Relaxed structures from a DFT study of the aqueous cleavage of the Ge-O bond of Ge(GeH3)3-OH (a cluster model of germanium) by HF2⁻; 3 further explicit waters

They can include metastable forms and fragments. Learned potentials proposed many of the starting structures.

The reactants' complex (2 F, 4 Ge, 17 H and 4 O atoms, charge -1, singlet), relaxed in B3LYP-D4 in a continuum of water:
27
pbc="F F F"
Ge 2.014 0.933 2.65
Ge 0.21 -0.311 1.566
Ge -1.994 0.651 2.014
Ge 0.321 -2.724 1.904
O 0.459 -0.135 -0.258
F -0.414 -0.286 -4.062
F -0.415 1.971 -3.69
O 0.023 2.431 -1.08
O -1.7 -1.104 -1.755
O 1.71 -1.153 -2.514
H 1.949 2.423 2.257
H 1.89 0.824 4.184
H 3.389 0.374 2.227
H -2.255 0.743 3.531
H -3.107 -0.205 1.373
H -2.069 2.073 1.416
H 1.68 -3.273 1.423
H 0.157 -3.046 3.402
H -0.804 -3.426 1.118
H -0.821 2.668 -0.666
H -0.98 -0.81 -1.153
H 1.354 -0.859 -1.646
H -0.182 2.312 -2.038
H 0.341 0.809 -0.537
H -1.349 -0.874 -2.639
H 1.007 -0.888 -3.143
H -0.415 0.883 -3.883

The products' complex (2 F, 4 Ge, 17 H and 4 O atoms, charge -1, singlet), relaxed in B3LYP-D4 in a continuum of water:
27
pbc="F F F"
Ge -0.122 2.703 0.994
Ge -1.061 0.489 1.4
Ge -2.492 -0.454 -0.339
Ge 0.189 -1.057 2.811
O 0.736 1.041 -2.498
F 0.723 -0.137 -0.15
F -2.41 0.969 2.632
O 0.546 -2.586 -1.076
O 0.306 -1.486 -3.671
O 3.213 0.431 0.505
H -0.845 3.757 1.863
H -0.289 3.102 -0.486
H 1.38 2.737 1.342
H -3.966 -0.086 -0.056
H -2.382 -1.993 -0.369
H -2.11 0.09 -1.728
H -0.546 -1.266 4.155
H 0.334 -2.427 2.119
H 1.598 -0.508 3.109
H -0.012 1.655 -2.515
H 0.711 0.643 -1.588
H 0.61 -1.679 -0.675
H -0.321 -2.913 -0.794
H 0.364 -1.98 -2.823
H 2.273 0.215 0.279
H 0.418 -0.553 -3.385
H 3.156 1.293 0.943

An intermediate (2 F, 4 Ge, 17 H and 4 O atoms, charge -1, singlet), relaxed in B3LYP-D4 in a continuum of water:
27
pbc="F F F"
Ge 1.063 1.371 2.485
Ge -0.368 1.694 0.534
Ge -2.786 1.668 0.861
Ge 0.52 1.269 -1.702
O -0.788 -0.785 0.725
F 1.397 -2.162 0.484
F -0.127 3.579 0.448
O 0.478 -3.195 -1.69
O 3.377 -0.559 -0.017
O -1.877 -1.793 -1.652
H 2.531 1.667 2.109
H 0.977 -0.054 3.061
H 0.644 2.376 3.581
H -3.36 3.097 0.743
H -3.466 0.776 -0.197
H -3.136 1.115 2.258
H -0.481 1.809 -2.748
H 1.841 2.05 -1.867
H 0.777 -0.217 -1.991
H -1.062 -2.349 -1.749
H 2.603 -1.154 0.187
H 0.07 -1.294 0.684
H 0.885 -2.807 -0.858
H 3.119 0.308 0.329
H -1.278 -1.086 -0.072
H -2.601 -2.425 -1.53
H 1.047 -2.896 -2.414

An intermediate (2 F, 4 Ge, 17 H and 4 O atoms, charge -1, singlet), relaxed in B3LYP-D4 in a continuum of water:
27
pbc="F F F"
Ge -0.239 1.694 -2.204
Ge -0.82 -0.301 -0.935
Ge 0.237 -2.397 -1.588
Ge -1.533 -0.019 1.376
O -2.621 -0.659 -1.651
F -4.256 1.049 -1.304
F 1.318 0.154 -0.015
O 2.504 0.482 3.517
O 1.519 2.231 1.529
O 2.288 -1.598 1.627
H -0.081 2.909 -1.266
H 1.093 1.492 -2.957
H -1.333 2.029 -3.244
H 1.656 -2.15 -2.137
H -0.598 -3.091 -2.688
H 0.341 -3.361 -0.388
H -0.635 -0.829 2.329
H -2.993 -0.493 1.554
H -1.46 1.467 1.785
H -3.542 0.309 -1.467
H 1.925 -0.96 0.951
H 2.163 1.181 2.916
H 2.49 -0.318 2.947
H 0.61 2.486 1.746
H 1.417 1.462 0.9
H -2.585 -0.877 -2.596
H 3.136 -1.894 1.264
